Relaxed structures: Pm-3m FeCo(110) on R-3m RbLuS2(10-14)

3 cells of FeCo(110) on 1 of RbLuS2(10-14), with [1-10] along [1-210]; the film is strained by +4.5% and −1.3% in the plane and −1.8% along its normal. The learned potential PET-MAD placed the film on the substrate, for up to three pairs of terminations. DFT then relaxed up to 6 Å on each side of the interface, with the rest of the substrate held and the rest of the film rigid, and the same atoms of each slab alone.

The interface (18 Co, 18 Fe, 7 Lu, 7 Rb and 14 S atoms), relaxed in r2SCAN+rVV10:
64
Lattice="3.9486 0 0 0 8.863 0 0 0 44.8" pbc="T T F"
S 1.977 0.896 7.323
Rb 0.007 7.064 7.265
Lu 0.001 2.577 7.793
S 1.977 4.453 7.77
S 0.001 2.658 10.364
Rb 1.977 0.02 10.454
Lu 1.975 4.531 10.468
S 0 6.333 10.684
S 1.974 4.435 13.181
Rb 0 1.827 13.417
Lu 0 6.258 13.417
S 1.974 8.081 13.653
S 0 6.194 16.114
Rb 1.974 3.586 16.35
Lu 1.974 8.017 16.35
S 0 0.977 16.585
S 1.974 7.953 19.046
Lu 0 0.913 19.282
Rb 0 5.345 19.282
S 1.974 2.736 19.518
S 3.932 0.839 21.924
Lu 1.953 2.66 22.215
Rb 1.954 7.066 22.257
S 3.922 4.476 22.582
S 1.934 2.388 24.875
Rb 3.92 8.725 24.907
Lu 3.904 4.111 25.319
S 1.931 6.123 25.847
Fe 1.912 1.923 27.457
Co 3.882 6.283 27.663
Fe 1.911 7.911 27.741
Fe 1.912 4.709 27.774
Co 3.883 0.438 27.876
Co 3.885 3.353 27.891
Co 1.907 0.412 29.697
Fe 3.881 1.87 29.718
Co 1.907 3.342 29.712
Fe 3.882 4.871 29.703
Co 1.907 6.317 29.672
Fe 3.882 7.775 29.666
Co 3.88 0.394 31.672
Fe 1.905 1.879 31.67
Co 3.88 3.366 31.675
Fe 1.906 4.835 31.661
Co 3.88 6.32 31.662
Fe 1.905 7.793 31.658
Co 1.904 0.404 33.631
Fe 3.878 1.881 33.631
Co 1.904 3.358 33.631
Fe 3.878 4.836 33.631
Co 1.904 6.313 33.631
Fe 3.878 7.79 33.631
Co 3.878 0.404 35.595
Fe 1.904 1.881 35.595
Co 3.878 3.358 35.595
Fe 1.904 4.836 35.595
Co 3.878 6.313 35.595
Fe 1.904 7.79 35.595
Co 1.904 0.404 37.56
Fe 3.878 1.881 37.56
Co 1.904 3.358 37.56
Fe 3.878 4.836 37.56
Co 1.904 6.313 37.56
Fe 3.878 7.79 37.56

The slab of R-3m RbLuS2(10-14) alone (7 Lu, 7 Rb and 14 S atoms), relaxed in r2SCAN+rVV10:
28
Lattice="3.9486 0 0 0 8.863 0 0 0 32" pbc="T T F"
Rb 0.007 7.064 6.912
S 1.977 0.896 6.97
Lu 0.001 2.577 7.44
S 1.977 4.453 7.417
S 0.001 2.658 10.011
Rb 1.977 0.02 10.102
Lu 1.975 4.531 10.115
S 0 6.333 10.332
S 1.974 4.435 12.829
Rb 0 1.827 13.064
Lu 0 6.258 13.064
S 1.974 8.081 13.3
S 0 6.194 15.761
Rb 1.974 3.586 15.997
Lu 1.974 8.017 15.997
S 0 0.977 16.232
S 1.974 7.953 18.693
Lu 0 0.913 18.929
Rb 0 5.345 18.929
S 1.974 2.736 19.165
S 0.001 0.854 21.658
Lu 1.975 2.642 21.867
Rb 1.977 7.153 21.881
S 0.001 4.505 21.987
Lu 0.001 4.575 24.545
S 1.974 2.72 24.569
S 1.974 6.253 25.017
Rb 0 0.101 25.091

The strained slab of Pm-3m FeCo(110) alone (18 Co and 18 Fe atoms), relaxed in r2SCAN+rVV10:
36
Lattice="3.9486 0 0 0 8.863 0 0 0 23.04" pbc="T T F"
Fe 1.752 1.86 6.589
Fe 1.752 4.814 6.589
Fe 1.752 7.769 6.589
Co 3.726 0.383 6.701
Co 3.726 3.337 6.701
Co 3.726 6.291 6.701
Co 1.752 0.383 8.58
Fe 3.726 1.86 8.554
Co 1.752 3.337 8.58
Fe 3.726 4.814 8.554
Co 1.752 6.291 8.58
Fe 3.726 7.769 8.554
Co 3.726 0.383 10.544
Fe 1.752 1.86 10.539
Co 3.726 3.337 10.544
Fe 1.752 4.814 10.539
Co 3.726 6.291 10.544
Fe 1.752 7.769 10.539
Co 1.752 0.383 12.502
Fe 3.726 1.86 12.502
Co 1.752 3.337 12.502
Fe 3.726 4.814 12.502
Co 1.752 6.291 12.502
Fe 3.726 7.769 12.502
Co 3.726 0.383 14.467
Fe 1.752 1.86 14.467
Co 3.726 3.337 14.467
Fe 1.752 4.814 14.467
Co 3.726 6.291 14.467
Fe 1.752 7.769 14.467
Co 1.752 0.383 16.431
Fe 3.726 1.86 16.431
Co 1.752 3.337 16.431
Fe 3.726 4.814 16.431
Co 1.752 6.291 16.431
Fe 3.726 7.769 16.431
